Relaxed structures: amorphous Ta50Al22Bi21Ti7 oxide

A learned potential made each cell by melting and quenching, and DFT then relaxed it at 0 K.

A cell of the glass, with its volume free (Al7Bi7O65Ta16Ti2), relaxed in r2SCAN+rVV10:
97
Lattice="10.9547 0 0 0 10.9547 0 0 0 10.9547" pbc="T T T"
O 9.257 1.358 0.118
O 5.289 5.528 0.117
O 9.571 6.475 0.149
O 7.738 4.029 0.205
O 2.858 7.711 0.31
O 2.553 3.204 0.51
Ta 2.898 1.256 0.789
O 2.633 10.277 0.777
O 6.671 1.589 1.019
O 0.244 8.896 1.013
O 7.774 9.947 0.99
O 1.04 5.469 1.116
O 1.009 1.447 1.328
O 7.026 6.503 1.538
Al 10.231 1.386 1.59
Ta 1.114 3.631 1.662
O 5.586 3.706 2.008
Al 5.567 5.473 1.957
O 4.218 1.351 2.058
Bi 3.846 8.672 2.05
Bi 0.052 7.249 2.342
O 10.312 2.938 2.473
O 9.603 0.166 2.634
O 4.194 6.445 2.575
O 8.807 8.125 2.641
Ta 6.116 1.989 2.894
O 8.725 5.158 3.025
Ta 8.205 9.99 2.954
O 2.199 3.384 3.144
O 2.08 8.16 3.138
O 6.661 0.154 3.159
Ta 7.787 6.652 3.501
O 7.711 2.64 3.75
O 6.16 5.659 3.844
O 6.526 8.405 4.039
O 10.919 5.064 4.148
Ta 9.439 3.595 4.205
Al 4.501 6.032 4.312
O 3.816 9.666 4.393
O 4.918 2.229 4.499
Al 3.274 3.06 4.493
O 8.747 9.815 4.814
O 0.249 7.873 4.85
O 3.76 4.656 5.012
O 8.908 6.912 5.024
Ta 2.216 8.258 5.124
O 10.622 2.559 5.179
O 4.105 7.41 5.321
Ta 5.368 9.195 5.324
O 6.119 10.8 5.694
O 2.365 2.39 5.804
Ta 0.008 5.996 5.797
O 8.9 4.387 5.854
Ti 9.163 8.546 5.99
O 1.821 6.673 6.198
O 1.971 9.603 6.324
Bi 5.941 1.854 6.547
O 10.797 0.651 6.679
O 0.684 4.472 6.706
Ta 0.771 2.419 6.873
O 6.852 5.888 6.94
O 7.821 8.382 7.198
O 10.43 9.057 7.233
Bi 3.24 4.877 7.328
Al 8.427 5.322 7.273
O 9.835 6.459 7.323
O 5.3 8.808 7.344
O 4.497 0.587 7.629
Ti 0.816 10.469 7.582
O 4.588 3.11 7.805
O 1.858 0.974 7.941
Al 6.395 7.28 7.855
O 10.21 2.654 8.3
O 2.054 3.274 8.337
Al 3.303 1.923 8.363
O 4.795 6.495 8.369
Ta 4.627 9.947 8.819
O 8.604 4.747 8.99
Bi 9.421 8.501 9.053
O 2.821 9.606 9.057
O 8.412 10.376 9.147
O 7.453 2.049 9.412
O 7.269 7.099 9.471
O 0.288 10.198 9.471
O 2.738 5.599 9.556
O 0.801 7.591 9.561
Ta 9.194 2.989 9.786
Bi 0.601 5.432 9.791
O 3.654 1.343 10.028
O 5.005 8.461 10.037
O 5.808 10.872 9.976
Ta 4.165 6.708 10.118
Ta 1.431 9.095 10.527
Ta 7.595 0.253 10.564
Bi 5.798 3.069 10.679
Ta 7.876 5.919 10.803
O 10.643 3.529 10.915

A cell of the glass, with its volume free (Al7Bi7O67Ta16Ti3), relaxed in r2SCAN+rVV10:
100
Lattice="11.2678 0 0 0 11.2678 0 0 0 11.2678" pbc="T T T"
Ta 3.481 10.948 0.305
O 5.611 10.988 0.291
O 8.27 9.724 0.384
Al 1.53 5.235 0.493
O 7.958 6.934 0.591
O 10.557 1.465 0.695
O 0.118 4.138 0.66
Bi 5.685 7.733 0.745
O 5.982 3.71 0.802
Al 4.604 4.815 0.832
O 7.522 1.572 0.929
O 2.943 4.348 0.965
O 1.827 0.107 1.076
Ta 7.224 11.012 1.224
O 4.002 9.455 1.443
Bi 10.976 10.632 1.418
O 1.258 6.602 1.566
O 10.033 7.89 1.643
O 5.096 5.934 2.1
Bi 1.223 2.377 2.268
Ta 8.586 6.631 2.429
O 8.984 0.135 2.703
O 8.486 4.775 2.68
O 6.309 10.421 2.803
Bi 6.62 3.152 2.959
Ta 0.445 7.4 3.014
O 0.273 0.539 3.216
O 0.706 9.261 3.171
O 7.125 7.248 3.349
Ta 4.585 9.78 3.336
O 4.573 2.327 3.369
O 10.62 2.784 3.414
O 4.484 7.98 3.475
O 3.035 10.877 3.458
Al 5.453 6.473 3.748
O 10.094 6.569 3.731
Ta 9.732 1.004 4.175
O 1.946 2.706 4.256
O 6.106 4.798 4.321
O 8.381 2.435 4.418
O 1.476 6.759 4.421
Ti 1.481 10.684 4.517
Bi 9.653 4.181 4.626
Ta 3.632 2.307 4.956
O 4.973 9.978 5.216
O 8.556 11.197 5.311
O 4.648 6.499 5.411
O 11.226 0.321 5.56
O 1.763 9.345 5.561
O 2.817 0.567 5.732
O 4.008 3.852 5.925
O 5.189 1.433 5.958
Bi 2.601 7.363 6.156
Ta 5.599 5.008 6.282
O 10.241 2.556 6.409
O 7.277 6.024 6.458
Ta 4.288 10.934 6.656
O 7.831 8.834 6.778
Ti 8.036 10.694 6.911
O 6.507 3.425 6.987
Ta 0 1.102 7.385
O 1.635 5.636 7.54
O 6.139 10.955 7.501
O 9.809 6.211 7.577
O 3.629 9.485 7.611
O 7.93 1.301 7.669
O 1.586 2.038 7.66
Ta 8.174 7.214 7.677
O 9.746 10.67 7.679
Ta 6.07 1.731 7.801
O 4.822 5.508 7.971
Bi 8.932 3.331 8.064
O 4.126 1.081 8.212
O 0.493 7.983 8.175
O 0.837 10.898 8.414
Al 2.958 5.485 8.766
Ta 0.122 6.013 8.776
Ta 10.877 9.49 8.797
O 10.261 1.774 8.938
O 3.449 7.179 8.897
O 7.06 6.658 9.027
O 10.783 4.252 9.093
O 9.108 8.471 9.095
O 3.395 3.83 9.187
Al 5.296 6.72 9.24
Al 3.763 8.841 9.206
Ta 2.777 2.141 9.278
O 6.247 2.389 9.542
O 5.338 8.449 9.888
O 1.644 5.703 10.061
O 2.872 9.949 10.179
O 1.191 2.311 10.268
O 10.451 6.693 10.378
O 8.704 3.295 10.483
Ta 10.636 2.842 10.727
O 10.887 9.387 10.656
O 3.671 1.432 10.822
O 4.961 6.008 10.825
Al 7.072 2.805 11.021
Ti 9.386 7.998 11.026

A cell of the glass, with its volume free (Al8Bi7O69Ta17Ti2), relaxed in r2SCAN+rVV10:
103
Lattice="11.1142 0 0 0 11.1142 0 0 0 11.1142" pbc="T T T"
O 8.594 9.34 0.127
O 2.083 5.025 0.168
O 6.075 9.858 0.191
O 1.929 0.504 0.272
Ta 3.373 1.688 0.334
O 9.621 2.251 0.261
O 10.113 5.742 0.277
O 6.894 7.017 0.353
O 5.203 2.597 0.498
O 0.836 8.117 0.517
O 2.987 9.359 0.56
O 7.425 1.056 0.663
O 10.899 10.511 0.776
O 7.254 4.132 0.923
Al 4.506 10.141 0.909
Ta 9.229 0.194 1.011
Ta 9.284 4.074 1.029
Ta 7.105 8.585 1.275
Bi 2.792 7.291 1.382
O 4.563 5.619 1.62
O 2.604 2.667 1.803
Ta 6.545 2.47 1.918
O 11.081 3.627 1.856
Ta 1.663 4.321 1.864
Bi 10.394 7.249 1.858
O 4.193 0.459 1.961
O 5.212 8.79 2.137
O 8.098 10.15 2.317
O 1.042 6.213 2.458
O 9.341 5.341 2.584
O 9.651 0.826 2.716
O 8.381 3.073 2.678
O 7.773 7.708 2.916
O 5.486 3.323 3.133
O 1.727 10.924 3.159
O 6.7 1.074 3.278
O 2.685 4.632 3.498
O 3.148 7.671 3.72
Ta 3.443 0.446 3.791
Al 8.718 4.324 3.882
Bi 4.849 5.166 3.883
Al 4.711 8.562 3.851
Ta 8.164 0.131 3.957
O 4.566 10.213 4.363
O 7.392 5.265 4.55
Ti 7.564 7.084 4.613
O 3.484 2.054 4.666
O 5.805 7.519 4.716
O 0.594 8.596 4.69
O 9.782 10.107 4.74
Ta 0.659 10.682 4.734
Al 1.853 7.358 4.941
O 0.167 1.372 4.975
O 9.639 6.888 5.042
O 7.191 10.189 5.118
O 9.954 3.948 5.164
Bi 1.985 3.65 5.316
O 8.509 1.599 5.457
O 1.07 5.811 5.531
O 2.416 10.919 5.534
Al 10.096 2.254 5.873
O 3.849 4.493 5.903
Al 10.459 5.576 5.911
Ta 9.995 8.622 6.098
O 6.055 2.94 6.254
O 7.999 8.096 6.268
O 2.603 7.844 6.496
O 0.305 10.175 6.678
Al 7.322 1.921 6.764
Ta 6.883 9.626 7.04
O 5.086 9.334 7.119
O 11.098 7.576 7.235
O 6.833 0.367 7.338
Ta 4.491 3.172 7.274
O 9.816 5.153 7.491
O 10.455 1.744 7.578
O 9.211 9.683 7.605
Bi 3.235 10.549 7.552
O 4.16 1.341 7.658
O 2.323 3.494 7.659
Ta 1.809 7.314 8.103
O 8.071 2.574 8.223
Ti 10.76 10.869 8.298
O 2.959 5.899 8.696
O 5.126 3.903 8.774
O 7.189 9.443 8.965
O 1.253 0.006 9.067
O 0.633 6.051 9.193
O 2.187 8.694 9.234
Ta 9.588 2.429 9.285
Ta 1.903 4.333 9.305
Ta 9.859 5.687 9.289
O 8.934 7.249 9.282
O 0.092 3.607 9.417
Al 8.902 9.014 9.453
O 10.702 9.408 9.539
O 9.412 0.531 9.669
Bi 6.424 0.363 9.873
O 2.833 2.885 10.118
O 8.819 4.2 10.053
O 4.328 0.225 10.473
Ta 1.235 9.89 10.768
Bi 5.679 5.167 10.981

A cell of the glass, with its volume free (Al7Bi7O65Ta16Ti2), relaxed in r2SCAN+rVV10:
97
Lattice="10.7856 0 0 0 10.7856 0 0 0 10.7856" pbc="T T T"
O 8.253 7.104 0.113
O 3.406 9.477 0.198
Bi 8.293 3.413 0.285
O 4.744 4.117 0.253
Ta 1.515 6.233 0.32
O 3.434 6.702 0.506
O 7.617 1.445 0.564
O 7.867 9.814 0.684
O 2.957 1.557 0.754
Ta 6.955 7.965 1.206
O 1.867 4.712 1.323
O 0.663 7.391 1.528
Ta 1.352 2.745 1.568
O 10.021 3.256 1.571
Bi 1.662 9.844 1.633
Al 7.112 0.272 1.873
O 6.003 6.549 1.878
O 0.584 1.057 2.202
Bi 4.292 5.109 2.168
O 6.017 9.594 2.237
Al 3.976 1.581 2.254
O 7.728 3.802 2.325
O 5.772 1.554 2.381
O 10.298 9.518 2.365
O 9.675 5.893 2.655
O 3.02 2.949 2.753
O 3.489 0.073 2.906
O 8.129 8.108 2.874
O 3.472 8.171 3.079
O 8.271 0.752 3.181
Ta 10.045 7.759 3.18
Al 4.57 9.564 3.225
O 0.632 3.495 3.323
Ta 9.554 4.172 3.324
Ti 10.07 0.274 3.594
Ta 6.781 2.725 3.742
O 5.366 3.842 3.957
O 2.374 5.525 4.114
O 0.904 7.814 4.267
O 8.277 3.579 4.647
Ta 2.855 7.263 4.611
O 1.001 10.602 4.62
Al 1.351 4.259 4.702
O 9.69 9.392 4.701
O 4.735 6.674 4.823
O 10.273 1.689 4.908
O 5.071 9.692 4.897
O 9.206 7.034 4.995
O 10.539 4.893 5.109
Bi 7.648 8.564 5.1
O 6.343 1.616 5.242
O 2.002 2.963 5.664
Al 0.612 9.12 5.674
O 2.546 8.914 5.779
Ta 0.991 1.257 5.994
Bi 4.154 2.554 6.215
O 2.889 0.628 6.308
Al 10.169 6.22 6.29
O 8.022 10.352 6.422
O 6.775 5.596 6.472
Ta 4.12 9.772 6.546
O 2.991 6.622 6.585
Ta 5.048 6.385 6.686
O 0.392 7.67 6.838
O 5.46 8.234 6.927
Ta 7.039 0.96 6.994
O 7.725 2.749 7.132
O 4.465 4.535 7.137
O 0.393 10.416 7.066
O 5.183 0.477 7.217
O 0.693 5.262 7.474
O 0.498 2.236 7.708
Ta 7.807 4.536 7.737
O 8.947 6.21 7.651
Al 1.675 6.731 7.716
O 3.702 9.245 8.397
O 4.173 2.594 8.57
Ta 0.514 3.821 8.845
O 9.391 3.9 8.776
O 4.589 6.388 8.76
O 7.019 0.667 8.887
O 9.24 9.699 8.923
Ta 0.278 0.049 9.03
O 2.038 0.664 9.078
O 6.572 4.493 9.06
Ta 4.317 4.411 9.221
O 2.44 4.656 9.299
O 1.953 7.31 9.357
Bi 9.688 7.53 9.406
Bi 3.968 0.668 9.788
O 9.796 1.203 9.85
Ta 3.974 8.023 9.915
Ti 8.286 0.107 10.034
O 0.054 5.504 10.135
O 0.592 9.631 10.399
O 0.906 2.909 10.458
O 5.748 8.269 10.465

A cell of the glass, with its volume free (Al7Bi6O66Ta17Ti2), relaxed in r2SCAN+rVV10:
98
Lattice="11.1829 0 0 0 11.1829 0 0 0 11.1829" pbc="T T T"
O 4.838 5.092 0.04
Ta 10.371 2.13 0.175
O 1.604 5.704 0.465
O 2.789 8.357 0.524
Bi 9.898 9.72 1.006
O 5.878 2.749 1.134
O 8.57 2.326 1.203
O 10.925 0.678 1.336
O 0.255 3.273 1.294
O 6.165 7.686 1.273
O 2.994 4.008 1.444
Al 4.168 2.563 1.556
O 7.256 5.521 1.629
Bi 5.569 10.245 1.643
O 4.153 0.814 1.927
O 9.158 7.716 1.944
Ta 1.125 4.724 2.04
O 0.261 8.58 2.281
Ta 2.236 8.75 2.262
O 10.886 5.755 2.545
Ta 7.465 7.209 2.698
O 3.845 9.628 2.889
Bi 4.599 5.471 3.027
O 1.63 10.547 3.015
O 2.502 7.18 3.213
Al 3.218 0.241 3.322
O 4.436 3.29 3.322
O 7.312 9.068 3.301
Bi 8.44 3.262 3.355
O 9.691 10.973 3.418
Ta 0.133 0.783 3.521
O 2.115 1.725 3.503
O 10.401 2.42 3.641
Ta 10.444 7.379 3.635
O 1.924 4.571 3.805
O 7.127 1.655 4.048
O 8.824 6.388 4.042
O 6.358 6.352 4.083
Al 2.893 3.136 4.208
Al 8.542 9.932 4.234
O 4.441 0.451 4.711
O 9.747 8.762 4.694
O 0.472 6.782 4.949
O 4.005 5.755 4.99
O 0.538 0.494 5.328
Ta 6.086 0.958 5.443
O 8.845 3.921 5.449
Ta 2.36 6.597 5.354
O 7.514 10.678 5.469
O 3.209 3.12 5.892
O 2.808 8.284 5.894
Bi 7.643 6.048 6.025
O 6.022 2.493 6.504
O 0.574 3.842 6.579
Ti 9.969 3.66 6.812
O 7.749 8.115 6.793
Al 0.573 0.888 7.019
O 2.298 5.707 7.018
Bi 2.991 10.003 7.196
O 10.355 1.841 7.336
O 5.951 11.056 7.259
Ta 2.361 3.82 7.37
Ta 7.547 9.858 7.37
O 9.583 5.303 7.695
O 1.908 1.827 7.766
O 8.989 10.924 7.782
O 6.822 4.995 7.93
O 0.807 10.638 7.972
O 8.424 3.003 8.137
Ti 5.985 3.367 8.159
O 4.25 3.763 8.309
Al 9.089 1.368 8.449
O 4.602 9.251 8.469
O 3.838 0.563 8.87
O 2.216 8.783 8.908
O 6.29 1.705 9.222
Ta 8.585 4.748 9.238
O 7.041 9.788 9.198
O 1.944 3.796 9.375
Ta 5.535 10.971 9.418
Al 0.975 9.892 9.56
Ta 2.344 1.512 9.723
O 3.157 6.384 9.741
O 0.372 1.785 9.976
O 5.495 7.36 10.011
Ta 3.781 8.2 9.979
O 8.932 1.276 10.197
O 6.958 3.953 10.201
O 8.056 6.336 10.152
O 9.755 3.899 10.398
O 10.893 9.221 10.49
O 1.931 11.064 10.517
Ta 2.987 4.75 10.694
O 3.465 2.455 10.932
O 4.659 9.87 10.86
Ta 7.109 2.187 11.102
Ta 6.419 6.146 11.145
O 6.441 0.362 11.163

A cell of the glass, with its volume free (Al7Bi7O67Ta16Ti3), relaxed in r2SCAN+rVV10:
100
Lattice="11.0853 0 0 0 11.0853 0 0 0 11.0853" pbc="T T T"
O 2.068 1.855 0.332
O 3.046 10.357 0.348
Ta 6.822 0.028 0.654
O 5.742 9.531 0.726
O 6.819 2.194 0.765
Ta 3.523 8.564 0.756
O 10.328 6.224 0.983
O 1.619 4.739 1.109
Al 3.598 1.414 1.218
O 2.037 7.581 1.228
O 10.703 9.816 1.154
O 4.921 7.217 1.292
Ta 8.523 6.264 1.406
Al 0.799 6.44 1.718
O 7.109 5.013 1.775
O 7.759 7.916 1.799
O 3.934 3.163 1.896
Ti 5.955 3.48 1.854
O 8.014 0.207 2.023
O 5.136 0.615 1.954
Ti 6.051 8.331 2.331
O 3.881 9.195 2.664
O 2.869 0.825 2.763
Ta 2.471 4.098 2.767
Al 10.632 9.42 2.885
O 1.002 2.707 2.985
O 0.149 7.747 3.062
O 1.014 5.566 3.355
O 9.016 6.02 3.394
O 6.192 3.278 3.521
O 3.512 5.453 3.51
O 6.221 9.816 3.552
O 0.407 10.853 3.565
Ta 4.357 10.865 3.595
O 9.198 9.406 3.83
O 5.915 7.263 3.861
Ta 1.337 1.235 4.111
Al 10.601 6.274 4.15
Bi 8.049 11.055 4.187
O 9.128 2.313 4.31
Bi 7.066 5.265 4.446
Bi 2.394 7.265 4.377
O 2.743 3.175 4.604
O 5.339 1.08 4.788
O 2.832 0.23 5.002
O 4.43 9.543 5.188
O 10.5 4.773 5.329
Ti 6.043 8.411 5.43
O 0.28 7.034 5.601
O 0.286 1.725 5.769
Ta 9.787 3.091 5.767
O 5.034 4.758 6.045
O 6.958 6.801 6.092
O 7.218 9.573 6.087
Ta 3.192 4.071 6.173
O 2.652 6.051 6.228
O 8.055 3.919 6.327
O 2.332 8.511 6.426
Ta 5.44 1.599 6.579
Ta 3.183 10.152 6.623
O 7.301 1.253 6.872
O 4.875 7.779 6.916
O 3.716 2.479 6.993
O 1.394 4.086 6.965
Ta 0.576 5.799 7.04
Al 5.594 6.111 7.108
O 1.719 0.131 7.219
O 9.774 10.761 7.183
O 4.842 0.06 7.352
O 9.889 2.496 7.693
Ta 0.035 0.841 7.844
Al 7.369 3.931 7.924
O 10.034 5.682 8.007
Bi 7.793 10.608 7.984
O 5.845 2.976 8.126
Ta 3.176 7.522 8.133
O 6.819 5.549 8.329
O 4.287 5.931 8.394
O 1.402 6.895 8.374
O 3.343 9.46 8.454
Bi 8.659 7.132 8.687
O 0.975 2.056 9.047
O 0.605 10.584 9.409
Al 9.534 2.604 9.485
O 7.915 3.248 9.453
O 2.314 4.378 9.525
Bi 2.623 0.418 9.632
O 9.651 0.833 9.589
O 10.075 8.412 9.695
O 6.685 0.711 9.823
Ta 5.988 2.511 10.03
O 3.656 7.723 10.081
Bi 5.561 6.181 10.316
O 10.492 3.66 10.452
Ta 10.122 10.065 10.52
Ta 1.284 3.449 10.597
O 8.006 6.381 10.595
O 4.446 1.656 10.674
O 8.225 10.076 10.802
O 5.438 4.163 10.918
